Relaxed structures from a DFT study of AlHMe2 adsorbed on Si(100)-(2×1), with one H on each dimer atom

They can include metastable forms and reference structures, such as a clean host or a free molecule. Learned potentials proposed many of the starting structures, and made any amorphous part.

A slab (AlC2H31Si56), relaxed in r2SCAN+rVV10 with the first 32 atoms held:
90
Lattice="10.8715 0 0 0 10.8715 0 0 0 31" pbc="T T F"
H 0.806 0.806 5.006
H 6.239 0.804 5
H 1.912 1.912 5.006
H 7.35 1.914 5
H 3.524 3.524 5.006
H 8.957 3.522 5
H 4.63 4.63 5.006
H 10.068 4.632 5
H 0.804 6.239 5
H 6.242 6.242 5.006
H 7.348 7.348 5.006
H 1.914 7.35 5
H 3.522 8.957 5
H 8.959 8.959 5.006
H 4.632 10.068 5
H 10.066 10.066 5.006
Si 0 0 5.928
Si 5.436 0 5.928
Si 2.718 2.718 5.928
Si 8.154 2.718 5.928
Si 0 5.436 5.928
Si 5.436 5.436 5.928
Si 2.718 8.154 5.928
Si 8.154 8.154 5.928
Si 4.077 1.359 7.287
Si 9.513 1.359 7.287
Si 1.359 4.077 7.287
Si 6.795 4.077 7.287
Si 4.077 6.795 7.287
Si 9.513 6.795 7.287
Si 1.359 9.513 7.287
Si 6.795 9.513 7.287
Si 8.13 0.024 8.645
Si 5.46 2.694 8.645
Si 10.847 2.741 8.643
Si 8.177 5.412 8.643
Si 2.695 5.459 8.644
Si 0.023 8.131 8.644
Si 5.413 8.178 8.642
Si 2.742 10.849 8.643
Si 1.359 1.359 9.915
Si 4.077 4.077 9.919
Si 6.795 6.795 9.915
Si 9.512 9.513 9.919
Si 6.795 1.36 10.089
Si 9.508 4.073 10.084
Si 1.359 6.795 10.084
Si 4.081 9.517 10.083
Si 0.004 -0.001 11.233
Si 2.713 2.719 11.232
Si 5.435 5.441 11.233
Si 8.155 8.15 11.233
Si 5.438 0.002 11.491
Si 8.152 2.716 11.492
Si 10.868 5.433 11.48
Si 2.722 8.158 11.48
Si 9.597 1.287 12.724
Si 3.992 1.431 12.723
Si 1.431 4.003 12.722
Si 6.724 4.162 12.723
Si 4.151 6.724 12.722
Si 9.439 6.867 12.722
Si 6.867 9.429 12.723
Si 1.287 9.587 12.722
Si 2.206 0.506 13.946
Si 0.513 2.212 13.946
Si 4.914 3.24 13.903
Si 3.21 4.944 13.943
Si 7.647 5.949 13.946
Si 5.942 7.643 13.945
Si 10.379 8.647 13.944
Si 8.674 10.351 13.907
H 6.791 1.354 13.981
H 2.572 0.13 15.342
H 0.148 2.587 15.343
H 5.262 2.892 15.339
H 2.833 5.321 15.338
H 8.024 5.585 15.342
H 5.566 8.009 15.342
H 10.757 8.268 15.338
H 8.326 10.699 15.342
Al 6.785 1.372 15.592
H 8.62 3.179 15.813
H 4.979 10.41 15.844
C 5.571 0.154 16.525
C 8.01 2.593 16.505
H 7.465 3.302 17.136
H 4.868 0.705 17.158
H 8.696 2.049 17.16
H 6.122 10.345 17.181

A slab (AlC2H31Si56), relaxed in r2SCAN+rVV10 with the first 32 atoms held:
90
Lattice="10.8715 0 0 0 10.8715 0 0 0 31" pbc="T T F"
H 0.806 0.806 5.006
H 6.239 0.804 5
H 1.912 1.912 5.006
H 7.35 1.914 5
H 3.524 3.524 5.006
H 8.957 3.522 5
H 4.63 4.63 5.006
H 10.068 4.632 5
H 0.804 6.239 5
H 6.242 6.242 5.006
H 7.348 7.348 5.006
H 1.914 7.35 5
H 3.522 8.957 5
H 8.959 8.959 5.006
H 4.632 10.068 5
H 10.066 10.066 5.006
Si 0 0 5.928
Si 5.436 0 5.928
Si 2.718 2.718 5.928
Si 8.154 2.718 5.928
Si 0 5.436 5.928
Si 5.436 5.436 5.928
Si 2.718 8.154 5.928
Si 8.154 8.154 5.928
Si 4.077 1.359 7.287
Si 9.513 1.359 7.287
Si 1.359 4.077 7.287
Si 6.795 4.077 7.287
Si 4.077 6.795 7.287
Si 9.513 6.795 7.287
Si 1.359 9.513 7.287
Si 6.795 9.513 7.287
Si 8.13 0.024 8.645
Si 5.46 2.694 8.645
Si 10.847 2.741 8.643
Si 8.177 5.412 8.643
Si 2.695 5.459 8.644
Si 0.023 8.131 8.644
Si 5.413 8.178 8.643
Si 2.742 10.849 8.643
Si 1.359 1.359 9.915
Si 4.078 4.077 9.919
Si 6.795 6.795 9.915
Si 9.513 9.513 9.919
Si 6.795 1.36 10.089
Si 9.508 4.073 10.084
Si 1.359 6.795 10.084
Si 4.082 9.517 10.083
Si 0.005 -0.001 11.233
Si 2.714 2.72 11.232
Si 5.435 5.441 11.233
Si 8.155 8.149 11.232
Si 5.438 0.002 11.491
Si 8.152 2.717 11.492
Si 10.868 5.432 11.48
Si 2.722 8.158 11.48
Si 9.598 1.288 12.724
Si 3.993 1.431 12.723
Si 1.431 4.003 12.722
Si 6.723 4.162 12.725
Si 4.151 6.724 12.722
Si 9.439 6.867 12.722
Si 6.867 9.429 12.723
Si 1.288 9.587 12.722
Si 2.208 0.506 13.945
Si 0.514 2.212 13.946
Si 4.915 3.239 13.906
Si 3.211 4.944 13.944
Si 7.647 5.95 13.946
Si 5.942 7.643 13.945
Si 10.379 8.647 13.944
Si 8.675 10.351 13.905
H 6.787 1.352 13.981
H 2.574 0.13 15.342
H 0.15 2.587 15.343
H 5.262 2.89 15.341
H 2.833 5.322 15.338
H 8.023 5.586 15.343
H 5.566 8.01 15.342
H 10.757 8.27 15.338
H 8.327 10.699 15.34
Al 6.801 1.361 15.593
H 8.624 3.181 15.799
H 4.976 10.42 15.86
C 5.59 0.148 16.536
C 8.026 2.589 16.496
H 8.724 2.048 17.142
H 7.483 3.292 17.135
H 4.907 0.7 17.189
H 6.145 10.324 17.173

A slab (AlC2H31Si56), relaxed in r2SCAN+rVV10 with the first 32 atoms held:
90
Lattice="10.8715 0 0 0 10.8715 0 0 0 31" pbc="T T F"
H 0.806 0.806 5.006
H 6.239 0.804 5
H 1.912 1.912 5.006
H 7.35 1.914 5
H 3.524 3.524 5.006
H 8.957 3.522 5
H 4.63 4.63 5.006
H 10.068 4.632 5
H 0.804 6.239 5
H 6.242 6.242 5.006
H 7.348 7.348 5.006
H 1.914 7.35 5
H 3.522 8.957 5
H 8.959 8.959 5.006
H 4.632 10.068 5
H 10.066 10.066 5.006
Si 0 0 5.928
Si 5.436 0 5.928
Si 2.718 2.718 5.928
Si 8.154 2.718 5.928
Si 0 5.436 5.928
Si 5.436 5.436 5.928
Si 2.718 8.154 5.928
Si 8.154 8.154 5.928
Si 4.077 1.359 7.287
Si 9.513 1.359 7.287
Si 1.359 4.077 7.287
Si 6.795 4.077 7.287
Si 4.077 6.795 7.287
Si 9.513 6.795 7.287
Si 1.359 9.513 7.287
Si 6.795 9.513 7.287
Si 8.132 0.022 8.644
Si 5.458 2.695 8.643
Si 10.85 2.744 8.644
Si 8.18 5.414 8.641
Si 2.693 5.459 8.646
Si 0.023 8.13 8.645
Si 5.413 8.176 8.643
Si 2.739 10.85 8.643
Si 1.358 1.36 9.919
Si 4.078 4.079 9.919
Si 6.802 6.797 9.914
Si 9.516 9.514 9.921
Si 6.795 1.36 10.082
Si 9.52 4.086 10.085
Si 1.357 6.794 10.088
Si 4.066 9.504 10.08
Si 2.718 2.719 11.237
Si 5.443 5.44 11.227
Si 8.158 8.153 11.237
Si 0.007 10.869 11.237
Si 8.163 2.724 11.473
Si 10.869 5.447 11.503
Si 2.706 8.152 11.494
Si 5.427 10.863 11.467
Si 9.589 1.29 12.712
Si 3.996 1.414 12.715
Si 1.423 3.991 12.739
Si 6.733 4.157 12.711
Si 4.161 6.727 12.72
Si 6.856 9.437 12.71
Si 1.272 9.581 12.745
Si 9.432 6.883 12.753
Si 4.967 3.183 13.92
Si 3.282 4.886 13.872
Si 5.94 7.652 13.946
Si 8.627 10.392 13.924
Si 2.213 0.494 13.952
Si 0.507 2.193 13.956
Si 7.637 5.944 13.954
Si 10.329 8.703 13.956
H 2.176 7.58 14.701
H 2.6 0.125 15.346
H 0.122 2.562 15.348
H 5.319 2.838 15.328
H 3.008 5.17 15.348
H 10.704 5.396 15.302
H 5.558 8.043 15.334
H 8.243 10.778 15.314
H 7.994 5.558 15.35
H 10.641 8.399 15.381
Al 1.979 6.673 16.019
C 0.313 5.665 16.248
H 0.486 4.736 16.8
H 10.45 6.241 16.821
H 4.182 7.223 17.257
C 3.143 7.049 17.545
H 2.804 7.956 18.058
H 3.13 6.244 18.284

A slab (AlC2H31Si56), relaxed in r2SCAN+rVV10 with the first 32 atoms held:
90
Lattice="10.8715 0 0 0 10.8715 0 0 0 31" pbc="T T F"
H 0.806 0.806 5.006
H 6.239 0.804 5
H 1.912 1.912 5.006
H 7.35 1.914 5
H 3.524 3.524 5.006
H 8.957 3.522 5
H 4.63 4.63 5.006
H 10.068 4.632 5
H 0.804 6.239 5
H 6.242 6.242 5.006
H 7.348 7.348 5.006
H 1.914 7.35 5
H 3.522 8.957 5
H 8.959 8.959 5.006
H 4.632 10.068 5
H 10.066 10.066 5.006
Si 0 0 5.928
Si 5.436 0 5.928
Si 2.718 2.718 5.928
Si 8.154 2.718 5.928
Si 0 5.436 5.928
Si 5.436 5.436 5.928
Si 2.718 8.154 5.928
Si 8.154 8.154 5.928
Si 4.077 1.359 7.287
Si 9.513 1.359 7.287
Si 1.359 4.077 7.287
Si 6.795 4.077 7.287
Si 4.077 6.795 7.287
Si 9.513 6.795 7.287
Si 1.359 9.513 7.287
Si 6.795 9.513 7.287
Si 8.131 0.023 8.64
Si 5.459 2.695 8.644
Si 10.866 2.735 8.645
Si 8.159 5.42 8.645
Si 2.693 5.461 8.646
Si 0.027 8.127 8.641
Si 5.419 8.16 8.645
Si 2.734 10.867 8.645
Si 4.078 4.076 9.919
Si 9.514 9.511 9.907
Si 1.385 1.386 9.961
Si 9.517 4.082 10.044
Si 6.768 6.769 9.961
Si 4.072 9.508 10.044
Si 6.795 1.359 10.08
Si 1.358 6.796 10.088
Si 0.003 0 11.225
Si 8.154 8.151 11.225
Si 2.747 2.769 11.301
Si 5.385 5.407 11.301
Si 8.186 2.723 11.448
Si 5.431 10.84 11.448
Si 10.854 5.421 11.462
Si 2.733 8.172 11.462
Si 9.593 1.282 12.711
Si 4.007 1.38 12.721
Si 6.774 4.147 12.721
Si 9.441 6.871 12.71
Si 6.872 9.432 12.711
Si 1.283 9.585 12.711
Si 1.417 4.051 12.758
Si 4.103 6.737 12.758
Si 2.194 0.497 13.949
Si 0.497 2.22 13.937
Si 7.657 5.96 13.949
Si 5.934 7.656 13.937
Si 10.365 8.661 13.93
Si 8.663 10.362 13.926
Si 5.549 2.606 13.994
Si 2.706 5.448 14.152
H 1.693 6.46 14.616
H 6.486 1.668 14.678
H 4.891 3.264 15.195
H 2.571 0.098 15.337
H 0.09 2.565 15.33
H 8.056 5.582 15.337
H 5.589 8.064 15.331
H 10.729 8.296 15.331
H 8.293 10.732 15.324
Al 3.732 4.422 16.166
H 2.319 2.255 16.509
H 5.903 5.83 16.508
C 2.71 3.06 17.131
C 5.092 5.448 17.129
H 1.847 3.523 17.622
H 4.63 6.317 17.609
H 3.323 2.608 17.916
H 5.537 4.841 17.923

The free adsorbate (AlC2H7), relaxed in r2SCAN+rVV10:
10
AlC2H7
Al -0.005 -0.007 -0.707
H -0.017 -0.022 -2.298
C 1.136 1.274 0.216
H 2.113 1.381 -0.263
H 1.299 1.031 1.268
H 0.68 2.27 0.189
C -1.133 -1.27 0.257
H -1.268 -1.016 1.31
H -2.121 -1.373 -0.198
H -0.684 -2.27 0.227
